Relaxed structures from a DFT study of interstitial H in amorphous Ga-Zn oxide (Ga:Zn = 2:1)

They can include metastable forms and reference structures, such as a clean host or a free molecule. Learned potentials proposed many of the starting structures, and made any amorphous part.

A periodic cell (Ga48HO96Zn24, charge +1), relaxed in HSE06:
169
Lattice="12.835 0 0 0 12.835 0 0 0 12.835" pbc="T T T"
O 1.147 0.008 0.018
Ga 4.977 2.189 0.04
Ga 9.161 8.017 0.078
O 1.421 9.993 0.243
Ga 10.92 3.185 0.271
O 9.246 3.7 0.377
O 3.746 8.264 0.413
O 6.715 2.519 0.497
O 9.379 9.838 0.643
O 11.6 12.114 0.56
O 8.991 0.303 0.666
O 2.994 5.458 0.659
Ga 1.889 1.469 0.75
O 5.663 5.964 0.865
O 10.847 7.232 0.875
Ga 3.268 9.967 0.867
O 0.673 7.021 1.026
Ga 0.272 11.177 1.141
O 3.611 1.785 1.183
Ga 7.564 1.159 1.523
Ga 4.104 6.838 1.494
O 8.53 7.04 1.566
O 6.201 12.808 1.601
O 12.037 9.773 1.913
Zn 10.626 0.37 1.987
O 11.14 2.498 1.997
Zn 1.615 5.552 1.957
Ga 6.879 6.605 2.08
Ga 0.066 8.2 2.279
Ga 10.248 10.018 2.277
O 1.078 1.691 2.461
Ga 10.136 6.915 2.623
O 5.545 7.823 2.583
O 3.648 10.559 2.583
O 0.077 4.752 2.703
O 1.06 11.635 2.783
O 8.146 2.189 2.896
Ga 12.674 2.979 2.932
O 4.996 3.84 2.883
O 9.858 11.645 2.976
Zn 5.052 12.041 2.961
Zn 3.747 2.333 3.056
Zn 9.623 3.402 3.079
O 3.169 6.325 3.097
O 1.516 8.67 3.331
Zn 6.777 3.498 3.385
O 9.618 8.662 3.376
O 10.254 5.26 3.54
O 7.265 5.455 3.48
O 11.87 7.31 3.532
Ga 0.577 0.314 3.689
Ga 2.151 10.36 3.669
O 11.596 0.577 3.904
O 4.492 0.799 3.901
Ga 4.085 4.938 3.992
Ga 5.664 9.013 3.954
O 6.169 10.781 4.027
O 2.741 3.651 4.189
Ga 12.13 5.637 4.294
Zn 2.119 7.269 4.516
Ga 10.195 12.023 4.746
O 12.609 3.107 4.789
O 7.078 8.064 4.864
Ga 8.709 8.943 4.947
Ga 6.766 6.202 5.076
O 6.651 2.777 5.224
O 9.647 3.08 5.152
O 0.987 5.69 5.186
O 4.349 9.015 5.212
O 1.339 0.529 5.311
O 4.97 5.887 5.327
Ga 5.42 1.377 5.354
Ga 1.375 3.84 5.354
H 12.405 8.414 5.445
O 2.161 10.599 5.443
O 8.69 10.759 5.355
Zn 9.62 4.97 5.512
Zn 11.236 1.883 5.574
Ga 6.973 11.354 5.602
O 9.508 0.59 5.828
O 11.481 11.22 5.755
Ga 8.221 2.025 5.851
O 6.824 0.317 6
O 11.277 5.779 6.058
Ga 2.86 0.675 6.334
O 7.956 5.556 6.309
Ga 3.973 10.52 6.26
O 4.248 12.329 6.309
O 4.055 2.108 6.404
O 2.449 7.42 6.425
Zn 4.394 7.498 6.43
O 9.552 8.388 6.443
O 12.526 8.512 6.402
Zn 0.136 12.287 6.568
Zn 1.524 9.316 6.871
Zn 10.8 9.814 6.876
O 5.993 10.594 7.045
O 1.814 3.952 7.122
O 11.885 0.98 7.271
Ga 1.915 5.832 7.289
Ga 11.919 6.931 7.301
Zn 9.954 0.059 7.647
O 8.093 2.856 7.673
O 3.104 10.082 7.84
Zn 5.729 12.46 7.844
O 1.939 0.479 7.946
Ga 7.494 4.643 7.888
Zn 9.01 7.305 7.858
Zn 4.742 2.989 7.991
O 5.525 7.49 7.962
O 0.511 10.938 8.018
O 5.707 4.611 8.322
O 0.491 6.395 8.346
Zn 1.848 2.516 8.549
Zn 6.007 9.279 8.498
O 10.44 11.006 8.505
O 10.874 7.762 8.565
O 8.033 12.58 8.579
Ga 2.323 11.59 8.668
O 5.94 1.434 8.765
O 3.001 6.033 8.792
O 8.32 5.945 8.917
Ga 7.822 1.584 9.048
Ga 4.825 6.118 8.974
Ga 11.873 1.429 9.06
O 10.062 1.365 9.195
O 4.189 12.221 9.287
Ga 12.111 11.065 9.382
O 3.502 2.518 9.475
O 7.779 9.677 9.531
Ga 8.805 11.186 9.519
O 0.171 2.744 9.61
Ga 4.505 1.087 9.958
Ga 1.456 6.535 10.008
O 12.332 12.731 10.181
Ga 11.334 7.98 10.311
O 5.199 9.363 10.403
O 2.023 10.996 10.405
O 12.286 9.628 10.559
Zn 8.213 6.502 10.746
O 2.174 8.101 10.677
Zn 3.99 10.915 10.72
O 8.086 2.005 10.832
O 4.898 6.386 10.794
O 1.638 4.895 10.868
O 12.6 6.873 11.026
Zn 9.71 0.965 11.11
O 9.6 11.82 11.069
Ga 0.324 3.609 11.209
O 9.846 7.553 11.232
Ga 6.881 9.435 11.187
Ga 1.237 9.573 11.232
Zn 4.027 8.027 11.326
O 7.31 4.876 11.423
O 5.027 0.834 11.666
O 11.412 1.841 11.911
O 4.571 3.755 11.945
Ga 12.372 0.246 12.008
Ga 5.657 5.285 12.019
O 7.452 7.919 11.994
Ga 7.898 3.3 12.104
Ga 2.831 4.296 12.143
O 7.149 11.001 12.104
O 1.569 2.9 12.449
O 12.03 4.503 12.412
O 4.142 11.05 12.594
Ga 8.835 11.444 12.707
Zn 5.686 12.115 12.736
Ga 12.186 6.379 12.761

A periodic cell (Ga48HO96Zn24, charge +1), relaxed in r2SCAN:
169
Lattice="12.835 0 0 0 12.835 0 0 0 12.835" pbc="T T T"
O 1.131 0.004 0.016
Ga 4.981 2.162 0.004
Ga 9.151 8.018 0.061
O 1.41 9.988 0.234
Ga 10.916 3.19 0.271
O 3.741 8.254 0.389
O 6.689 2.562 0.534
O 9.229 3.669 0.455
O 11.575 12.112 0.541
O 8.986 0.318 0.617
O 9.365 9.834 0.642
Ga 1.881 1.466 0.735
O 3.011 5.394 0.731
O 10.831 7.237 0.832
Ga 3.252 9.964 0.855
O 5.618 5.824 0.97
O 0.699 7.025 1.006
Ga 0.263 11.185 1.128
O 3.606 1.831 1.173
Ga 7.562 1.157 1.508
Ga 4.063 6.867 1.516
O 8.524 7.013 1.543
O 6.187 12.817 1.566
O 12.034 9.784 1.902
Zn 10.63 0.381 1.972
O 11.151 2.462 1.981
H 5.114 4.414 1.992
Zn 1.582 5.549 1.974
Ga 6.877 6.635 2.082
Ga 0.078 8.214 2.264
Ga 10.243 10.019 2.274
O 1.157 1.707 2.494
Ga 10.142 6.906 2.596
O 5.531 7.841 2.555
O 3.662 10.563 2.569
O 0.041 4.725 2.662
O 4.992 3.916 2.832
O 1.074 11.645 2.765
O 8.154 2.159 2.907
Ga 12.672 2.952 2.935
O 9.849 11.665 2.947
Zn 5.043 12.047 2.93
Zn 9.626 3.406 3.048
Zn 3.573 2.275 3.065
O 3.148 6.354 3.122
O 1.561 8.671 3.275
Zn 6.856 3.498 3.448
O 11.858 7.273 3.436
O 9.602 8.657 3.354
O 10.225 5.248 3.525
O 7.217 5.445 3.471
Ga 0.582 0.303 3.702
Ga 2.158 10.365 3.665
O 4.541 0.854 3.836
O 11.607 0.599 3.88
Ga 5.655 9.029 3.946
O 6.153 10.802 4.006
Ga 4.019 5.014 4.071
O 2.794 3.643 4.212
Ga 12.122 5.655 4.284
Zn 2.004 7.33 4.573
Ga 10.177 12.018 4.73
O 12.621 3.084 4.792
O 7.083 8.069 4.838
Ga 8.736 8.943 4.955
O 9.629 3.08 5.129
O 1 5.665 5.101
Ga 6.793 6.216 5.088
O 6.616 2.796 5.228
O 4.345 9.015 5.212
O 1.351 0.571 5.318
O 8.69 10.773 5.312
Ga 5.404 1.349 5.365
Ga 1.369 3.838 5.361
O 5 5.865 5.358
O 2.169 10.633 5.433
Zn 9.666 4.966 5.531
Zn 11.219 1.888 5.566
Ga 6.977 11.362 5.579
O 11.501 11.276 5.733
O 9.518 0.593 5.823
Ga 8.208 2.015 5.848
O 6.857 0.336 5.972
O 11.316 5.779 6.044
Ga 3.964 10.542 6.249
O 7.982 5.544 6.299
O 4.28 12.362 6.267
Ga 2.868 0.69 6.358
O 4.054 2.134 6.392
O 2.505 7.326 6.43
Zn 4.411 7.515 6.447
O 9.58 8.402 6.444
O 12.628 8.546 6.58
Zn 0.137 12.332 6.561
Zn 11.057 9.691 6.723
Zn 1.469 9.341 6.903
O 5.999 10.596 7.024
O 1.86 3.928 7.116
O 11.878 1.019 7.267
Ga 12.018 6.976 7.271
Ga 1.981 5.795 7.353
Zn 9.985 12.824 7.608
O 8.107 2.851 7.656
Zn 9.049 7.284 7.841
O 3.078 10.093 7.823
Ga 7.5 4.634 7.879
Zn 5.822 12.439 7.888
O 1.964 0.52 7.969
Zn 4.734 3.002 7.982
O 5.568 7.487 7.953
O 0.514 11.048 8.031
O 5.715 4.604 8.33
O 0.511 6.275 8.378
Zn 6.052 9.276 8.47
O 10.43 10.997 8.453
Zn 1.84 2.509 8.563
O 10.858 7.593 8.583
O 7.968 12.543 8.577
Ga 2.308 11.606 8.674
O 5.957 1.459 8.751
O 3.047 6.016 8.857
O 8.281 5.954 8.911
Ga 7.861 1.576 9.044
Ga 4.87 6.126 8.99
Ga 11.829 1.445 9.06
O 10.006 1.31 9.184
O 4.212 12.214 9.26
Ga 12.074 11.078 9.357
O 3.504 2.537 9.485
O 7.783 9.643 9.523
Ga 8.816 11.155 9.483
O 0.15 2.757 9.597
Ga 4.513 1.089 9.925
Ga 1.439 6.539 10.017
O 12.312 12.749 10.171
Ga 11.317 7.973 10.283
O 5.195 9.364 10.372
O 2.036 11.016 10.417
O 12.273 9.634 10.527
Zn 8.187 6.541 10.717
O 2.172 8.114 10.662
Zn 4.001 10.917 10.701
O 8.079 2.019 10.849
O 4.946 6.421 10.818
O 1.628 4.911 10.904
O 12.598 6.899 11.033
O 9.606 11.798 11.046
Zn 9.679 0.942 11.14
Ga 0.305 3.618 11.198
O 9.797 7.616 11.195
Ga 6.873 9.417 11.177
Ga 1.221 9.584 11.211
Zn 4.016 8.05 11.29
O 7.335 4.906 11.469
O 5.031 0.811 11.642
O 11.39 1.853 11.89
O 4.575 3.762 11.948
Ga 12.351 0.251 11.993
Ga 5.667 5.296 12.035
O 7.4 7.899 12.024
Ga 7.903 3.312 12.129
O 7.147 10.99 12.088
Ga 2.823 4.287 12.156
O 1.55 2.892 12.439
O 12.006 4.513 12.397
O 4.135 11.046 12.581
Ga 8.839 11.433 12.687
Zn 5.69 12.092 12.711
Ga 12.193 6.387 12.758

A periodic cell (Ga48HO96Zn24, charge +1), relaxed in HSE06:
169
Lattice="12.835 0 0 0 12.835 0 0 0 12.835" pbc="T T T"
O 1.135 0.02 0.012
Ga 4.976 2.166 0
Ga 9.15 8.024 0.057
O 1.408 9.999 0.224
Ga 10.921 3.187 0.262
O 9.239 3.67 0.42
O 3.742 8.261 0.402
O 6.69 2.549 0.51
O 11.59 12.117 0.541
O 8.975 0.302 0.647
O 9.368 9.838 0.64
Ga 1.881 1.476 0.734
O 3.005 5.41 0.735
O 10.814 7.218 0.826
Ga 3.248 9.972 0.847
O 5.615 5.83 0.974
O 0.676 7.022 1.011
Ga 0.257 11.177 1.129
O 3.601 1.849 1.17
Ga 7.554 1.159 1.506
Ga 4.064 6.873 1.521
O 8.514 7.034 1.545
O 6.174 12.828 1.571
O 12.027 9.775 1.889
Zn 10.628 0.37 1.974
O 11.154 2.473 1.975
H 5.109 4.424 1.996
Zn 1.577 5.565 1.983
Ga 6.874 6.639 2.081
Ga 0.068 8.213 2.265
Ga 10.24 10.014 2.273
O 1.153 1.706 2.489
Ga 10.129 6.906 2.589
O 5.534 7.841 2.56
O 3.636 10.576 2.558
O 0.038 4.718 2.659
O 4.991 3.928 2.832
O 1.052 11.64 2.767
O 8.145 2.182 2.884
Ga 12.672 2.95 2.935
Zn 5.039 12.047 2.936
Zn 9.637 3.399 3.049
O 9.864 11.652 2.959
Zn 3.579 2.283 3.067
O 3.155 6.358 3.124
O 1.542 8.668 3.281
Zn 6.849 3.503 3.45
O 11.84 7.276 3.424
O 9.6 8.658 3.354
O 10.222 5.253 3.526
O 7.221 5.448 3.463
Ga 0.578 0.306 3.696
Ga 2.142 10.362 3.653
O 4.535 0.857 3.844
O 11.609 0.606 3.874
Ga 5.664 9.018 3.956
O 6.144 10.792 4.01
Ga 4.023 5.024 4.071
O 2.806 3.655 4.225
Ga 12.107 5.664 4.268
Zn 1.997 7.328 4.578
Ga 10.159 12.01 4.74
O 12.646 3.065 4.788
O 7.095 8.062 4.835
Ga 8.739 8.943 4.954
O 9.635 3.073 5.13
O 0.979 5.672 5.064
Ga 6.809 6.212 5.08
O 6.628 2.776 5.22
O 4.366 9.007 5.226
O 1.36 0.532 5.308
O 5.021 5.861 5.346
O 8.672 10.769 5.302
Ga 5.409 1.346 5.363
Ga 1.366 3.867 5.351
O 2.178 10.602 5.42
Zn 9.678 4.957 5.535
Zn 11.226 1.883 5.56
Ga 6.963 11.354 5.583
O 11.486 11.279 5.737
O 9.508 0.59 5.822
Ga 8.214 2.016 5.852
O 6.843 0.323 5.977
O 11.323 5.781 6.044
Ga 3.956 10.529 6.246
Ga 2.871 0.68 6.347
O 7.986 5.533 6.294
O 4.27 12.344 6.261
O 4.063 2.114 6.398
O 2.523 7.28 6.425
Zn 4.424 7.497 6.446
O 9.577 8.41 6.445
O 12.634 8.536 6.594
Zn 0.125 12.337 6.561
Zn 11.064 9.683 6.716
Zn 1.457 9.364 6.905
O 5.999 10.597 7.032
O 1.862 3.94 7.105
O 11.877 1.022 7.27
Ga 12.036 6.963 7.275
Ga 2.006 5.787 7.386
Zn 9.981 0.001 7.617
O 8.098 2.849 7.655
Zn 9.074 7.278 7.844
O 3.069 10.102 7.819
Ga 7.504 4.637 7.878
Zn 5.799 12.444 7.87
O 1.97 0.521 7.957
Zn 4.747 2.994 7.988
O 5.563 7.486 7.968
O 0.511 11.058 8.032
O 5.721 4.607 8.328
O 0.528 6.275 8.386
Zn 6.053 9.276 8.48
O 10.433 11.005 8.469
Zn 1.846 2.508 8.555
O 10.876 7.576 8.585
O 7.992 12.558 8.577
Ga 2.307 11.614 8.669
O 5.955 1.448 8.757
O 8.291 5.947 8.907
O 3.06 6.015 8.882
Ga 7.852 1.576 9.04
Ga 4.881 6.124 9.003
Ga 11.839 1.447 9.061
O 10.022 1.334 9.179
O 4.202 12.219 9.259
Ga 12.076 11.082 9.358
O 3.509 2.53 9.478
O 7.777 9.668 9.535
Ga 8.819 11.167 9.487
O 0.159 2.753 9.605
Ga 4.51 1.085 9.926
Ga 1.441 6.543 10.031
O 12.306 12.749 10.175
Ga 11.321 7.969 10.283
O 5.197 9.364 10.383
O 2.03 11.011 10.404
O 12.278 9.629 10.516
Zn 8.203 6.524 10.723
O 2.171 8.115 10.674
Zn 3.993 10.912 10.691
O 8.083 2.022 10.835
O 4.956 6.419 10.826
O 1.633 4.917 10.913
O 12.598 6.901 11.039
Zn 9.689 0.95 11.116
O 9.586 11.811 11.055
Ga 0.315 3.626 11.196
O 9.805 7.617 11.195
Ga 6.873 9.425 11.182
Ga 1.219 9.587 11.206
Zn 4.02 8.044 11.3
O 7.328 4.901 11.474
O 5.017 0.816 11.643
O 11.389 1.843 11.895
Ga 12.36 0.254 11.995
O 4.566 3.771 11.963
Ga 5.667 5.294 12.043
O 7.415 7.907 12.012
Ga 7.903 3.306 12.116
O 7.141 10.985 12.109
Ga 2.819 4.298 12.171
O 1.55 2.905 12.445
O 12.006 4.509 12.386
O 4.133 11.041 12.571
Ga 8.829 11.436 12.694
Zn 5.681 12.094 12.719
Ga 12.182 6.382 12.756

A periodic cell (Ga48HO96Zn24, charge +1), relaxed in r2SCAN:
169
Lattice="12.835 0 0 0 12.835 0 0 0 12.835" pbc="T T T"
Ga 4.998 2.179 0.002
Ga 9.175 8.03 0.113
O 1.433 10.001 0.243
Ga 10.934 3.237 0.268
O 3.75 8.251 0.411
O 6.723 2.521 0.515
O 9.259 3.766 0.459
O 9.015 0.335 0.64
O 11.627 12.161 0.606
Ga 1.908 1.472 0.735
O 3.026 5.433 0.661
O 9.402 9.849 0.691
O 5.69 5.935 0.853
O 10.879 7.266 0.866
Ga 3.267 9.952 0.903
O 0.748 7.109 1.026
O 3.641 1.771 1.165
Ga 0.327 11.223 1.159
Ga 7.582 1.162 1.541
Ga 4.127 6.823 1.49
O 8.568 7.061 1.606
O 6.267 12.759 1.63
Zn 1.637 5.6 1.94
Zn 10.621 0.415 1.999
O 11.149 2.524 1.989
O 12.094 9.847 2
Ga 6.915 6.577 2.064
Ga 0.193 8.288 2.33
Ga 10.287 10.043 2.318
O 1.061 1.736 2.414
Ga 10.221 6.951 2.631
O 5.55 7.773 2.568
O 3.697 10.579 2.6
O 0.096 4.821 2.672
O 1.173 11.743 2.76
O 8.196 2.202 2.909
Ga 12.69 3.054 2.881
O 5.054 3.872 2.885
Zn 3.809 2.356 3.004
Zn 9.639 3.483 3.038
O 9.814 11.678 2.971
Zn 5.047 12.03 2.976
O 3.167 6.335 3.103
O 1.685 8.796 3.314
Zn 6.828 3.506 3.379
O 9.671 8.681 3.422
O 10.29 5.3 3.54
O 7.309 5.451 3.491
O 11.962 7.322 3.487
Ga 0.524 0.371 3.645
O 4.657 0.875 3.841
Ga 2.269 10.555 3.826
O 11.537 0.594 3.921
Ga 5.603 8.966 3.927
Ga 4.088 4.949 3.98
O 6.14 10.715 4.007
O 2.822 3.587 4.205
Ga 12.209 5.688 4.331
Zn 2.129 7.36 4.528
O 12.619 3.156 4.738
Ga 10.08 12.087 4.746
O 7.041 8.078 4.882
Ga 8.703 8.938 4.966
Ga 6.782 6.208 5.08
O 4.21 8.94 5.144
H 0.289 10.11 5.081
O 9.77 3.166 5.154
O 1.092 5.641 5.197
O 1.246 0.705 5.265
Ga 5.538 1.421 5.314
O 6.759 2.787 5.273
Ga 1.421 3.76 5.335
O 4.985 5.866 5.329
O 1.116 10.542 5.348
O 8.637 10.771 5.338
O 3.454 11.705 5.273
Zn 9.673 5.078 5.505
Zn 11.313 1.924 5.569
Ga 6.919 11.295 5.564
O 9.365 0.631 5.87
Ga 8.381 2.229 5.933
O 11.275 11.401 5.944
O 6.542 0.129 6.149
Ga 2.872 0.465 6.084
O 11.343 5.808 6.051
O 7.971 5.54 6.306
Ga 4.151 10.379 6.324
Zn 4.337 7.415 6.421
O 4.134 1.772 6.455
O 2.41 7.422 6.452
O 9.495 8.419 6.497
Zn 0.152 12.291 6.552
O 12.48 8.597 6.677
Zn 10.917 9.734 6.874
Zn 1.395 9.211 7.011
O 5.886 10.543 7.046
O 1.871 3.859 7.1
Ga 1.86 5.775 7.243
O 11.902 1.036 7.267
Ga 11.925 6.996 7.324
Zn 10.088 12.745 7.546
O 8.187 2.937 7.73
O 2.992 10.103 7.7
O 2.052 0.378 7.782
Ga 7.455 4.68 7.903
Zn 8.955 7.349 7.913
O 5.49 7.474 7.932
Zn 4.729 2.908 7.973
O 0.464 11.037 8.105
Zn 6.037 12.447 8.054
O 5.648 4.575 8.251
O 0.458 6.275 8.36
Zn 1.85 2.382 8.455
Zn 6.041 9.196 8.547
O 10.408 10.958 8.548
Ga 2.267 11.568 8.648
O 2.981 6.004 8.747
O 10.778 7.573 8.657
O 7.946 12.531 8.674
O 6.042 1.54 8.841
O 8.147 6.034 8.945
Ga 4.795 6.082 8.949
Ga 11.819 1.444 9.072
Ga 7.956 1.612 9.09
O 10.002 1.23 9.17
O 4.327 12.18 9.198
O 3.478 2.428 9.44
Ga 12.054 11.074 9.444
O 7.761 9.642 9.545
O 0.186 2.715 9.586
Ga 8.809 11.153 9.561
Ga 4.566 1.06 9.934
Ga 1.451 6.525 9.97
O 12.305 12.76 10.211
Ga 11.323 7.961 10.334
O 5.195 9.346 10.407
O 2.097 10.994 10.396
O 2.186 8.108 10.625
O 12.29 9.623 10.588
Zn 4.045 10.945 10.716
O 4.893 6.377 10.771
Zn 8.189 6.55 10.777
O 8.185 2.05 10.885
O 1.655 4.901 10.861
O 12.625 6.893 11.047
O 9.631 11.779 11.107
Zn 9.719 0.917 11.192
Ga 0.341 3.611 11.18
Ga 6.868 9.423 11.227
Ga 1.257 9.575 11.228
O 9.807 7.605 11.25
Zn 4.014 8.017 11.326
O 7.334 4.882 11.425
O 5.041 0.79 11.662
O 11.405 1.879 11.903
O 4.589 3.738 11.897
Ga 12.38 0.284 12.033
Ga 5.667 5.28 11.996
Ga 2.847 4.289 12.124
O 7.422 7.921 12.068
O 7.157 11.008 12.107
Ga 7.933 3.332 12.158
O 1.59 2.889 12.42
O 12.072 4.529 12.415
O 4.156 11.02 12.602
Ga 8.838 11.437 12.746
O 1.181 0.005 12.823
Ga 12.25 6.42 12.794
Zn 5.686 12.095 12.782

A periodic cell (Ga48HO96Zn24, charge +1), relaxed in HSE06:
169
Lattice="12.835 0 0 0 12.835 0 0 0 12.835" pbc="T T T"
Ga 4.995 2.182 -0.001
Ga 9.173 8.033 0.108
O 1.43 10.015 0.232
Ga 10.937 3.233 0.26
O 9.267 3.763 0.432
O 3.749 8.262 0.421
O 6.725 2.509 0.494
O 11.636 12.164 0.602
O 9.003 0.317 0.667
Ga 1.906 1.483 0.736
O 3.022 5.449 0.662
O 9.403 9.849 0.688
O 5.687 5.948 0.854
O 10.863 7.244 0.861
Ga 3.261 9.963 0.894
O 0.725 7.101 1.027
O 3.634 1.794 1.161
Ga 0.317 11.215 1.159
Ga 7.574 1.163 1.54
Ga 4.128 6.832 1.492
O 8.56 7.074 1.604
O 6.249 12.774 1.633
Zn 1.635 5.615 1.946
Zn 10.617 0.4 2
O 11.159 2.539 1.982
O 12.084 9.834 1.979
Ga 6.912 6.583 2.063
Ga 0.182 8.284 2.325
Ga 10.282 10.031 2.316
O 1.06 1.735 2.415
Ga 10.208 6.948 2.624
O 5.554 7.778 2.571
O 3.666 10.598 2.59
O 0.104 4.817 2.687
O 1.139 11.734 2.765
O 8.191 2.218 2.889
Ga 12.694 3.054 2.886
O 5.056 3.873 2.89
Zn 3.813 2.361 3.008
Zn 9.653 3.474 3.037
O 9.832 11.662 2.983
Zn 5.04 12.031 2.983
O 3.178 6.338 3.103
O 1.669 8.787 3.312
Zn 6.827 3.511 3.388
O 9.665 8.675 3.42
O 10.289 5.304 3.542
O 7.308 5.457 3.484
O 11.946 7.327 3.476
Ga 0.517 0.374 3.643
O 4.648 0.877 3.849
Ga 2.247 10.549 3.811
O 11.534 0.599 3.915
Ga 5.613 8.956 3.938
Ga 4.097 4.954 3.977
O 6.129 10.707 4.011
O 2.828 3.605 4.214
Ga 12.198 5.705 4.322
Zn 2.127 7.352 4.527
O 12.646 3.133 4.739
Ga 10.069 12.082 4.752
O 7.052 8.072 4.881
Ga 8.708 8.938 4.967
Ga 6.795 6.205 5.074
H 0.3 10.079 5.084
O 9.776 3.157 5.155
O 1.072 5.658 5.182
O 4.225 8.935 5.154
O 1.242 0.662 5.266
Ga 5.535 1.411 5.319
O 6.766 2.761 5.268
Ga 1.421 3.795 5.327
O 5.001 5.866 5.32
O 1.124 10.511 5.343
O 8.623 10.767 5.326
O 3.453 11.704 5.28
Zn 9.685 5.066 5.509
Zn 11.324 1.92 5.566
Ga 6.91 11.284 5.565
O 9.355 0.626 5.866
Ga 8.387 2.226 5.933
O 11.263 11.405 5.948
O 11.345 5.818 6.05
O 6.528 0.113 6.146
Ga 2.872 0.46 6.085
O 7.975 5.531 6.301
Ga 4.15 10.379 6.319
Zn 4.353 7.407 6.42
O 4.133 1.767 6.454
O 2.425 7.4 6.451
O 9.493 8.429 6.5
Zn 0.144 12.287 6.551
O 12.486 8.595 6.694
Zn 10.923 9.732 6.878
Zn 1.408 9.199 7.004
O 5.881 10.537 7.043
O 1.871 3.879 7.092
O 11.901 1.038 7.273
Ga 1.877 5.777 7.266
Ga 11.939 6.99 7.327
Zn 10.094 12.751 7.543
O 8.182 2.936 7.725
O 2.992 10.109 7.695
O 2.062 0.377 7.783
Ga 7.459 4.682 7.9
Zn 8.98 7.338 7.912
O 5.485 7.474 7.946
Zn 4.742 2.905 7.977
O 0.46 11.048 8.107
Zn 6.044 12.45 8.054
O 5.655 4.582 8.248
O 0.47 6.281 8.367
Zn 1.856 2.392 8.453
Zn 6.031 9.201 8.557
O 10.409 10.965 8.559
Ga 2.261 11.568 8.64
O 10.794 7.561 8.658
O 7.954 12.543 8.675
O 6.046 1.541 8.847
O 2.988 6.009 8.764
O 8.165 6.021 8.94
Ga 4.801 6.081 8.959
Ga 11.823 1.445 9.074
Ga 7.956 1.616 9.086
O 10.009 1.242 9.162
O 4.337 12.184 9.2
O 3.486 2.424 9.433
Ga 12.056 11.078 9.444
O 0.187 2.713 9.593
O 7.751 9.667 9.553
Ga 8.809 11.164 9.561
Ga 4.569 1.058 9.932
Ga 1.454 6.528 9.981
O 12.294 12.759 10.216
Ga 11.328 7.959 10.334
O 5.196 9.346 10.419
O 2.095 10.989 10.382
O 2.182 8.108 10.637
O 12.295 9.621 10.577
Zn 4.04 10.946 10.708
O 4.897 6.375 10.777
Zn 8.205 6.532 10.779
O 8.193 2.057 10.873
O 1.66 4.905 10.867
O 12.625 6.894 11.049
O 9.608 11.789 11.112
Zn 9.726 0.921 11.171
Ga 0.349 3.62 11.177
Ga 6.868 9.429 11.23
Ga 1.256 9.579 11.223
O 9.818 7.601 11.252
Zn 4.015 8.013 11.333
O 7.328 4.88 11.436
O 5.029 0.797 11.661
O 11.401 1.869 11.907
O 4.581 3.747 11.913
Ga 12.386 0.288 12.034
Ga 5.665 5.28 12.004
Ga 7.933 3.328 12.149
Ga 2.844 4.297 12.139
O 7.437 7.927 12.051
O 7.151 10.999 12.129
O 1.585 2.903 12.427
O 12.069 4.526 12.402
O 4.153 11.022 12.595
O 1.181 0.022 12.823
Ga 12.236 6.415 12.789
Ga 8.83 11.437 12.751
Zn 5.68 12.099 12.784
